Relaxed crystal structures

LuRhO3 (Pnma), relaxed in r2SCAN:
{"group": "Pnma", "cell": {"a": 5.701, "b": 7.522, "c": 5.185}, "sites": [["Lu", "4c", 0.0852, 0.25, 0.4686], ["Rh", "4a", 0, 0, 0], ["O", "4c", 0.4437, 0.25, 0.6403], ["O", "8d", 0.1886, 0.5647, 0.6756]]}

NaNbO3 (Pnma), relaxed in r2SCAN:
{"group": "Pnma", "cell": {"a": 5.524, "b": 7.768, "c": 5.449}, "sites": [["Na", "4c", 0.0288, 0.25, 0.4948], ["Nb", "4a", 0, 0, 0], ["O", "4c", 0.4844, 0.25, 0.572], ["O", "8d", 0.2112, 0.537, 0.71]]}

CuTaO3 (Pnma), relaxed in r2SCAN:
{"group": "Pnma", "cell": {"a": 5.604, "b": 7.699, "c": 5.199}, "sites": [["Cu", "4c", 0.9297, 0.25, 0.5202], ["Ta", "4a", 0, 0, 0], ["O", "4c", 0.4792, 0.25, 0.6076], ["O", "8d", 0.203, 0.5547, 0.6967]]}

CuTaO3 (Pnma), relaxed in r2SCANh:
{"group": "Pnma", "cell": {"a": 5.569, "b": 7.676, "c": 5.211}, "sites": [["Cu", "4c", 0.9386, 0.25, 0.5182], ["Ta", "4a", 0, 0, 0], ["O", "4c", 0.48, 0.25, 0.6054], ["O", "8d", 0.2036, 0.5533, 0.698]]}

GdLuO3 (Pnma), relaxed in r2SCAN:
{"group": "Pnma", "cell": {"a": 5.917, "b": 8.283, "c": 5.643}, "sites": [["Gd", "4c", 0.056, 0.25, 0.4807], ["Lu", "4a", 0, 0, 0], ["O", "4c", 0.4307, 0.25, 0.6415], ["O", "8d", 0.1905, 0.5748, 0.6868]]}

NaWO3 (Pnma), relaxed in r2SCAN:
{"group": "Pnma", "cell": {"a": 5.443, "b": 7.744, "c": 5.438}, "sites": [["Na", "4c", 0.0078, 0.25, 0.5011], ["W", "4a", 0, 0, 0], ["O", "4c", 0.4966, 0.25, 0.5242], ["O", "8d", 0.2173, 0.512, 0.7171]]}

ScAsO3 (Pnma), relaxed in r2SCAN:
{"group": "Pnma", "cell": {"a": 6.006, "b": 7.767, "c": 5.109}, "sites": [["As", "4c", 0.0062, 0.25, 0.4783], ["Sc", "4a", 0, 0, 0], ["O", "4c", 0.0521, 0.25, 0.8291], ["O", "8d", 0.1818, 0.0738, 0.3591]]}

AgTaO3 (Pnma), relaxed in r2SCAN:
{"group": "Pnma", "cell": {"a": 5.591, "b": 7.845, "c": 5.525}, "sites": [["Ag", "4c", 0.0076, 0.25, 0.4978], ["Ta", "4a", 0, 0, 0], ["O", "4c", 0.4929, 0.25, 0.5611], ["O", "8d", 0.2257, 0.5308, 0.725]]}
